Relaxed surfaces of Mn7Nb4Zr2 (R-3m)

Miller indices refer to the conventional cell with roughly a = 4.8 Å, c = 27.0 Å. A slab's termination, or an adsorbate's site, needn't be the most stable one. Unless it was free, the lattice is the bulk crystal's, which may come from another functional.

A (1 0 -1 10) slab (70 Mn, 40 Nb and 20 Zr atoms), relaxed in PBEsol:
130
Lattice="9.7011 0 0 0 16.6528 0 0 0 26.3689" pbc="T T F"
Mn 9.7 16.265 7.84
Mn 2.535 13.448 8.028
Mn 7.17 13.447 8.035
Nb 4.851 9.455 8.395
Zr 4.848 2.811 8.54
Nb 2.506 7.771 8.489
Nb 7.197 7.776 8.492
Nb 0.003 9.265 8.465
Zr 2.491 0.734 8.58
Zr 7.207 0.727 8.581
Zr 0 2.597 8.572
Mn 1.41 5.273 8.63
Mn 3.691 5.347 8.573
Mn 8.282 5.276 8.633
Mn 6.012 5.351 8.574
Nb 4.851 12.481 8.573
Nb 0 12.621 8.618
Mn 1.219 14.876 8.9
Mn 8.484 14.872 8.906
Mn 3.733 14.912 9.007
Mn 5.968 14.905 9.013
Nb 2.45 10.628 9.111
Nb 7.252 10.618 9.119
Mn 9.697 6.801 9.42
Mn 4.853 7.067 9.563
Mn 2.422 3.465 9.714
Mn 7.278 3.465 9.713
Mn 4.849 0.162 9.925
Mn 0.002 0.153 10.005
Nb 2.436 12.991 10.512
Nb 7.267 12.983 10.523
Mn 1.202 8.712 10.683
Mn 8.488 8.715 10.697
Mn 3.622 8.761 10.737
Mn 6.092 8.766 10.751
Nb 9.699 11.175 10.837
Zr 9.698 4.423 10.888
Zr 4.851 4.491 10.922
Zr 2.418 6.159 10.91
Zr 7.28 6.163 10.922
Nb 4.854 11.182 10.877
Mn 1.228 1.845 11.05
Mn 8.47 1.846 11.045
Mn 3.644 1.871 11.016
Mn 6.053 1.872 11.01
Nb 2.42 16.094 10.978
Nb 7.281 16.095 10.978
Nb 4.852 14.209 11.323
Nb 9.7 14.222 11.297
Mn 2.426 10.497 11.863
Mn 7.277 10.513 11.901
Mn 9.695 7.079 12.038
Mn 4.855 7.097 12.126
Mn 2.427 3.597 12.267
Mn 7.274 3.608 12.27
Nb 0.001 16.585 12.819
Nb 4.849 16.611 12.784
Mn 1.195 12.31 12.973
Mn 3.644 12.311 12.996
Mn 6.056 12.321 13.014
Mn 8.506 12.319 12.991
Nb 0 2.961 13.206
Nb 4.852 2.969 13.213
Zr 2.423 7.98 13.178
Zr 7.277 7.988 13.212
Zr -0.001 9.672 13.157
Zr 4.852 9.68 13.191
Nb 2.424 14.691 13.155
Nb 7.276 14.699 13.163
Mn 1.219 5.34 13.355
Mn 3.631 5.349 13.373
Mn 8.471 5.341 13.378
Mn 6.081 5.35 13.396
Nb 7.275 1.076 13.55
Nb 2.427 1.05 13.585
Mn 0.002 14.052 14.099
Mn 4.849 14.064 14.102
Mn 2.421 10.564 14.242
Mn 7.282 10.582 14.331
Mn 9.7 7.147 14.468
Mn 4.85 7.164 14.506
Nb 2.423 3.451 15.046
Nb 7.277 3.438 15.072
Mn 6.047 15.816 15.319
Mn 8.507 15.814 15.324
Nb 4.856 1.567 15.391
Nb 9.696 1.565 15.391
Zr 9.697 11.497 15.447
Zr 2.425 13.169 15.447
Mn 1.223 15.789 15.359
Mn 3.632 15.789 15.353
Nb 2.421 6.479 15.492
Nb 7.278 6.485 15.532
Zr 4.858 11.502 15.459
Zr 7.279 13.238 15.481
Mn 1.183 8.895 15.618
Mn 3.654 8.9 15.632
Mn 6.073 8.949 15.686
Mn 8.489 8.945 15.672
Nb 0.009 4.678 15.846
Nb 4.84 4.669 15.857
Mn 2.427 0.845 16.444
Mn 7.274 0.855 16.364
Mn 4.854 14.195 16.655
Mn 9.699 14.195 16.656
Mn 2.423 10.593 16.806
Mn 7.279 10.859 16.949
Nb 0.024 7.042 17.25
Nb 4.826 7.033 17.258
Mn 3.543 2.749 17.362
Mn 1.308 2.756 17.356
Mn 6.057 2.784 17.469
Mn 8.493 2.788 17.463
Mn 5.866 12.387 17.739
Mn 8.695 12.385 17.736
Zr 0.069 0.28 17.788
Zr 4.785 0.274 17.789
Nb 7.276 5.039 17.751
Nb 2.425 5.18 17.796
Mn 1.264 12.31 17.795
Mn 3.585 12.313 17.796
Zr 2.428 14.849 17.829
Zr 7.276 15.063 17.797
Nb 7.273 8.395 17.904
Nb 0.079 9.884 17.877
Nb 4.77 9.889 17.88
Nb 2.425 8.206 17.974
Mn 0.106 4.213 18.334
Mn 4.741 4.212 18.341
Mn 7.277 1.396 18.529
